Relaxed structures: Pm-3n V3Sb(100) on Fm-3m Al(111)

4 cells of V3Sb(100) on 14 of Al(111), with [010] along [1-21]; the film is strained by +0.5% and −0.5% in the plane and +0.1% along its normal. The learned potential PET-MAD placed the film on the substrate, for up to three pairs of terminations. DFT then relaxed up to 6 Å on each side of the interface, with the rest of the substrate held and the rest of the film rigid, and the same atoms of each slab alone.

The interface (84 Al, 20 Sb and 60 V atoms), relaxed in r2SCAN+rVV10:
164
Lattice="0 4.8717 0 -19.6888 0 0 0 0 38.4" pbc="T T F"
Al -18.284 0.803 6.996
Al -15.472 0.803 6.996
Al -12.659 0.803 6.996
Al -9.846 0.803 6.996
Al -7.034 0.803 6.996
Al -4.221 0.803 6.996
Al -1.408 0.803 6.996
Al -16.878 3.239 6.996
Al -14.065 3.239 6.996
Al -11.252 3.239 6.996
Al -8.44 3.239 6.996
Al -5.627 3.239 6.996
Al -2.814 3.239 6.996
Al -0.002 3.239 6.996
Al -16.875 1.62 9.315
Al -14.062 1.62 9.315
Al -11.249 1.62 9.315
Al -8.437 1.62 9.315
Al -5.624 1.62 9.315
Al -2.811 1.62 9.315
Al 0.002 1.62 9.315
Al -18.281 4.056 9.315
Al -15.468 4.056 9.315
Al -12.655 4.056 9.315
Al -9.843 4.056 9.315
Al -7.03 4.056 9.315
Al -4.217 4.056 9.315
Al -1.405 4.056 9.315
Al -16.876 0 11.611
Al -14.063 0 11.611
Al -11.251 0 11.611
Al -8.438 0 11.611
Al -5.625 0 11.611
Al -2.813 0 11.611
Al 0 0 11.611
Al -18.282 2.436 11.611
Al -15.47 2.436 11.611
Al -12.657 2.436 11.611
Al -9.844 2.436 11.611
Al -7.032 2.436 11.611
Al -4.219 2.436 11.611
Al -1.406 2.436 11.611
Al -18.282 0.812 13.908
Al -15.47 0.812 13.908
Al -12.657 0.812 13.908
Al -9.844 0.812 13.908
Al -7.032 0.812 13.908
Al -4.219 0.812 13.908
Al -1.406 0.812 13.908
Al -16.876 3.248 13.908
Al -14.063 3.248 13.908
Al -11.251 3.248 13.908
Al -8.438 3.248 13.908
Al -5.625 3.248 13.908
Al -2.813 3.248 13.908
Al 0 3.248 13.908
Al -18.155 4.196 15.956
Al -15.554 4.082 16.146
Al -11.238 4.837 16.14
Al -0.041 1.54 16.227
Al -6.864 4.019 16.206
Al -13.995 1.519 16.285
Al -8.631 1.454 16.279
Al -5.649 1.581 16.33
Al -2.918 1.589 16.28
Al -1.557 4.031 16.29
Al -16.835 1.693 16.597
Al -11.393 2.395 16.75
Al -4.199 4 17.447
Al -9.1 3.835 17.623
Al -13.56 3.923 17.656
Al -19.149 3.407 17.988
Al -15.21 1.468 19.02
Al -16.458 3.892 18.952
Al -6.599 3.939 18.992
Al -2.936 1.428 19.104
Al -12.743 1.53 19.132
Al -7.833 1.502 19.062
Al -5.381 1.516 19.129
Al -1.779 3.833 19.097
Al -0.474 1.288 19.176
Al -17.679 1.44 19.245
Al -10.281 1.51 19.152
Al -11.441 3.943 19.153
V -4.18 3.934 20.128
V -13.971 3.951 20.189
V -9.03 3.97 20.2
V -18.908 3.954 20.334
V -16.46 0.255 21.421
V -6.609 0.26 21.41
V -16.454 2.736 21.429
V -6.6 2.755 21.413
V -1.705 0.239 21.471
V -11.523 0.298 21.476
V -11.53 2.734 21.484
V -1.706 2.714 21.49
Sb -14.007 1.508 21.601
Sb -9.05 1.526 21.621
Sb -4.158 1.492 21.615
Sb -18.932 1.512 21.679
V -18.917 3.942 22.736
V -13.984 3.943 22.68
V -4.151 3.929 22.683
V -9.075 3.956 22.691
Sb -16.448 3.942 23.929
Sb -11.532 3.948 23.948
Sb -6.612 3.943 23.921
V -17.673 1.505 24.017
V -15.219 1.507 23.993
V -12.763 1.512 23.981
V -10.3 1.512 23.99
V -7.838 1.507 23.998
V -5.383 1.506 23.994
V -2.927 1.502 23.991
V -0.475 1.502 24.021
Sb -1.698 3.938 23.953
V -18.915 3.941 25.188
V -13.994 3.941 25.168
V -9.066 3.943 25.168
V -4.162 3.94 25.16
V -16.454 0.29 26.406
V -11.532 0.29 26.406
V -6.61 0.29 26.406
V -1.688 0.29 26.406
Sb -18.914 1.506 26.406
Sb -13.992 1.506 26.406
Sb -9.07 1.506 26.406
Sb -4.147 1.506 26.406
V -16.454 2.721 26.404
V -11.532 2.721 26.404
V -6.609 2.721 26.404
V -1.687 2.721 26.404
V -18.917 3.943 27.651
V -13.995 3.943 27.651
V -9.073 3.943 27.651
V -4.151 3.943 27.651
Sb -16.456 3.94 28.759
Sb -11.533 3.94 28.759
Sb -6.611 3.94 28.759
Sb -1.689 3.94 28.759
V -17.702 1.504 28.918
V -15.209 1.505 28.904
V -12.78 1.504 28.918
V -10.287 1.505 28.904
V -7.858 1.504 28.918
V -5.365 1.505 28.904
V -2.935 1.504 28.918
V -0.442 1.505 28.904
V -18.918 3.942 30.135
V -13.995 3.942 30.135
V -9.073 3.942 30.135
V -4.151 3.942 30.135
V -16.48 0.195 31.122
V -11.557 0.195 31.122
V -6.635 0.195 31.122
V -1.713 0.195 31.122
V -16.478 2.815 31.121
V -11.556 2.815 31.121
V -6.634 2.815 31.121
V -1.711 2.815 31.121
Sb -18.938 1.506 31.493
Sb -14.015 1.506 31.493
Sb -9.093 1.506 31.493
Sb -4.171 1.506 31.493

The strained slab of Pm-3n V3Sb(100) alone (20 Sb and 60 V atoms), relaxed in r2SCAN+rVV10:
80
Lattice="0 4.8717 0 -19.6888 0 0 0 0 25.6" pbc="T T F"
V -17.989 3.953 7.159
V -14.964 3.953 7.16
V -8.15 3.952 7.161
V -5.117 3.952 7.161
Sb -18.972 1.517 8.109
Sb -13.984 1.517 8.111
Sb -9.13 1.516 8.111
Sb -4.138 1.517 8.111
V -11.557 0.213 8.503
V -1.711 0.213 8.502
V -16.478 0.279 8.507
V -6.633 0.278 8.506
V -16.478 2.754 8.507
V -11.557 2.819 8.503
V -6.633 2.754 8.506
V -1.711 2.822 8.501
V -18.994 3.953 9.461
V -13.962 3.953 9.462
V -9.147 3.952 9.461
V -4.118 3.953 9.462
V -12.833 1.516 10.733
V -10.276 1.516 10.734
V -2.989 1.516 10.734
V -0.431 1.516 10.733
V -17.755 1.517 10.784
V -15.2 1.517 10.785
V -7.909 1.517 10.786
V -5.356 1.517 10.785
Sb -16.477 3.953 10.866
Sb -11.554 3.952 10.888
Sb -6.633 3.953 10.865
Sb -1.711 3.952 10.888
V -18.923 3.952 12.02
V -14.032 3.952 12.02
V -9.077 3.952 12.021
V -4.188 3.952 12.02
V -16.476 0.301 13.253
V -11.553 0.301 13.253
V -6.631 0.301 13.253
V -1.709 0.301 13.253
Sb -18.935 1.516 13.254
Sb -14.013 1.516 13.254
Sb -9.091 1.516 13.254
Sb -4.168 1.516 13.254
V -16.475 2.731 13.252
V -11.553 2.731 13.252
V -6.631 2.731 13.252
V -1.708 2.731 13.252
V -18.938 3.953 14.499
V -14.016 3.953 14.499
V -9.094 3.953 14.499
V -4.172 3.953 14.499
Sb -16.477 3.95 15.606
Sb -11.555 3.95 15.606
Sb -6.632 3.95 15.606
Sb -1.71 3.95 15.606
V -17.723 1.514 15.765
V -15.23 1.516 15.752
V -12.801 1.514 15.765
V -10.308 1.516 15.752
V -7.879 1.514 15.765
V -5.386 1.516 15.752
V -2.957 1.514 15.765
V -0.464 1.516 15.752
V -18.939 3.952 16.983
V -14.017 3.952 16.983
V -9.094 3.952 16.983
V -4.172 3.952 16.983
V -16.501 0.206 17.969
V -11.578 0.206 17.969
V -6.656 0.206 17.969
V -1.734 0.206 17.969
V -16.499 2.825 17.969
V -11.577 2.825 17.969
V -6.655 2.825 17.969
V -1.732 2.825 17.969
Sb -18.959 1.516 18.341
Sb -14.036 1.516 18.341
Sb -9.114 1.516 18.341
Sb -4.192 1.516 18.341

The interface (84 Al, 20 Sb and 60 V atoms), relaxed in r2SCAN+rVV10:
164
Lattice="0 4.8717 0 -19.6888 0 0 0 0 38.4" pbc="T T F"
Al -18.284 0.803 6.972
Al -15.472 0.803 6.972
Al -12.659 0.803 6.972
Al -9.846 0.803 6.972
Al -7.034 0.803 6.972
Al -4.221 0.803 6.972
Al -1.408 0.803 6.972
Al -16.878 3.239 6.972
Al -14.065 3.239 6.972
Al -11.252 3.239 6.972
Al -8.44 3.239 6.972
Al -5.627 3.239 6.972
Al -2.814 3.239 6.972
Al -0.002 3.239 6.972
Al -16.875 1.62 9.29
Al -14.062 1.62 9.29
Al -11.249 1.62 9.29
Al -8.437 1.62 9.29
Al -5.624 1.62 9.29
Al -2.811 1.62 9.29
Al 0.002 1.62 9.29
Al -18.281 4.056 9.29
Al -15.468 4.056 9.29
Al -12.655 4.056 9.29
Al -9.843 4.056 9.29
Al -7.03 4.056 9.29
Al -4.217 4.056 9.29
Al -1.405 4.056 9.29
Al -16.876 0 11.587
Al -14.063 0 11.587
Al -11.251 0 11.587
Al -8.438 0 11.587
Al -5.625 0 11.587
Al -2.813 0 11.587
Al 0 0 11.587
Al -18.282 2.436 11.587
Al -15.47 2.436 11.587
Al -12.657 2.436 11.587
Al -9.844 2.436 11.587
Al -7.032 2.436 11.587
Al -4.219 2.436 11.587
Al -1.406 2.436 11.587
Al -18.282 0.812 13.883
Al -15.47 0.812 13.883
Al -12.657 0.812 13.883
Al -9.844 0.812 13.883
Al -7.032 0.812 13.883
Al -4.219 0.812 13.883
Al -1.406 0.812 13.883
Al -16.876 3.248 13.883
Al -14.063 3.248 13.883
Al -11.251 3.248 13.883
Al -8.438 3.248 13.883
Al -5.625 3.248 13.883
Al -2.813 3.248 13.883
Al 0 3.248 13.883
Al -16.867 1.612 16.201
Al -14.074 1.617 16.191
Al -11.241 1.615 16.232
Al -5.629 1.648 16.177
Al -0.009 1.614 16.237
Al -8.457 1.684 16.212
Al -2.791 1.676 16.203
Al -15.473 4.053 16.19
Al -12.641 4.079 16.234
Al -7.035 4.119 16.201
Al -4.218 4.12 16.19
Al -18.297 4.08 16.258
Al -9.855 4.087 16.258
Al -1.394 4.084 16.253
Al -14.065 0 18.447
Al -4.235 2.493 18.425
Al -8.377 0.167 18.486
Al -2.895 0.154 18.477
Al -18.23 2.372 18.48
Al -12.725 2.379 18.468
Al -6.977 2.496 18.455
Al -16.828 4.867 18.482
Al -5.639 0.07 18.616
Al -15.481 2.443 18.602
Al -9.982 2.466 18.641
Al -1.29 2.469 18.644
Al -11.125 0.006 18.68
Al -0.147 0.008 18.68
V -9.415 1.073 20.828
V -6.892 1.104 20.793
V -4.477 1.148 20.784
V -1.947 1.106 20.821
V -19.243 1.432 20.827
V -16.739 1.406 20.785
V -14.323 1.354 20.776
V -11.81 1.393 20.823
Sb -8.142 3.528 20.905
Sb -3.224 3.565 20.907
Sb -13.079 3.807 20.933
Sb -17.979 3.851 20.938
V -5.683 3.642 21.94
V -10.606 3.688 21.922
V -0.762 3.706 21.924
V -15.529 3.745 21.958
Sb -5.683 1.208 23.243
Sb -15.527 1.306 23.242
V -8.151 0.002 23.282
V -3.215 0.015 23.286
V -17.985 0.105 23.335
V -13.073 0.091 23.328
Sb -10.607 1.251 23.26
Sb -0.761 1.267 23.26
V -8.142 2.413 23.322
V -3.226 2.425 23.318
V -17.993 2.509 23.294
V -13.061 2.495 23.298
V -5.684 3.65 24.448
V -15.528 3.734 24.449
V -10.608 3.688 24.456
V -0.76 3.701 24.456
V -19.222 1.256 25.704
V -16.754 1.259 25.706
V -14.3 1.256 25.704
V -11.832 1.259 25.706
V -9.378 1.256 25.704
V -6.91 1.259 25.706
V -4.456 1.256 25.704
V -1.987 1.259 25.706
Sb -17.99 3.694 25.704
Sb -13.068 3.694 25.704
Sb -8.145 3.694 25.704
Sb -3.223 3.694 25.704
V -15.528 3.694 26.897
V -10.606 3.694 26.897
V -5.684 3.694 26.897
V -0.761 3.694 26.897
Sb -15.53 1.258 28.093
Sb -10.607 1.258 28.093
Sb -5.685 1.258 28.093
Sb -0.763 1.258 28.093
V -17.992 0.038 28.169
V -13.07 0.038 28.169
V -8.148 0.038 28.169
V -3.226 0.038 28.169
V -17.992 2.479 28.169
V -13.069 2.479 28.169
V -8.147 2.479 28.169
V -3.225 2.479 28.169
V -15.528 3.696 29.43
V -10.606 3.696 29.43
V -5.683 3.696 29.43
V -0.761 3.696 29.43
V -19.338 1.259 30.533
V -16.639 1.259 30.536
V -14.416 1.259 30.533
V -11.717 1.259 30.536
V -9.494 1.259 30.533
V -6.795 1.259 30.536
V -4.571 1.259 30.533
V -1.873 1.259 30.536
Sb -17.989 3.695 30.709
Sb -13.067 3.695 30.709
Sb -8.145 3.695 30.709
Sb -3.223 3.695 30.709
V -15.53 3.696 31.625
V -10.608 3.696 31.625
V -5.686 3.696 31.625
V -0.763 3.696 31.625

The strained slab of Pm-3n V3Sb(100) alone (20 Sb and 60 V atoms), relaxed in r2SCAN+rVV10:
80
Lattice="0 4.8717 0 -19.6888 0 0 0 0 25.6" pbc="T T F"
Sb -17.989 3.68 7.233
Sb -13.068 3.68 7.232
Sb -8.146 3.68 7.232
Sb -3.224 3.68 7.233
V -19.116 1.244 7.741
V -16.864 1.245 7.741
V -14.194 1.244 7.743
V -11.94 1.245 7.74
V -9.272 1.244 7.741
V -7.018 1.245 7.742
V -4.348 1.244 7.742
V -2.096 1.244 7.74
V -15.528 3.68 8.641
V -10.607 3.68 8.639
V -5.684 3.68 8.641
V -0.762 3.68 8.64
V -17.99 0.017 9.887
V -13.068 0.018 9.887
V -8.145 0.018 9.887
V -3.223 0.017 9.887
V -17.99 2.47 9.886
V -13.068 2.469 9.887
V -8.145 2.469 9.887
V -3.223 2.47 9.886
Sb -15.529 1.244 10.013
Sb -10.607 1.244 10.012
Sb -5.684 1.244 10.013
Sb -0.762 1.244 10.012
V -15.528 3.679 11.165
V -10.607 3.679 11.164
V -5.684 3.679 11.165
V -0.762 3.679 11.161
V -19.223 1.242 12.386
V -16.755 1.244 12.388
V -14.301 1.242 12.386
V -11.832 1.244 12.388
V -9.379 1.242 12.386
V -6.91 1.244 12.388
V -4.456 1.242 12.386
V -1.988 1.244 12.388
Sb -17.99 3.679 12.386
Sb -13.068 3.679 12.386
Sb -8.146 3.679 12.386
Sb -3.224 3.679 12.386
V -15.529 3.679 13.579
V -10.607 3.679 13.579
V -5.684 3.679 13.579
V -0.762 3.679 13.579
Sb -15.53 1.244 14.775
Sb -10.608 1.244 14.775
Sb -5.686 1.244 14.775
Sb -0.764 1.244 14.775
V -17.993 0.024 14.851
V -13.071 0.024 14.851
V -8.149 0.024 14.851
V -3.226 0.024 14.851
V -17.992 2.465 14.851
V -13.07 2.465 14.851
V -8.148 2.465 14.851
V -3.225 2.465 14.851
V -15.528 3.681 16.112
V -10.606 3.681 16.112
V -5.684 3.681 16.112
V -0.762 3.681 16.112
V -19.338 1.244 17.215
V -16.64 1.244 17.218
V -14.416 1.244 17.215
V -11.718 1.244 17.218
V -9.494 1.244 17.215
V -6.795 1.244 17.218
V -4.572 1.244 17.215
V -1.873 1.244 17.218
Sb -17.99 3.68 17.39
Sb -13.068 3.68 17.39
Sb -8.145 3.68 17.39
Sb -3.223 3.68 17.39
V -15.531 3.682 18.307
V -10.608 3.682 18.307
V -5.686 3.682 18.307
V -0.764 3.682 18.307
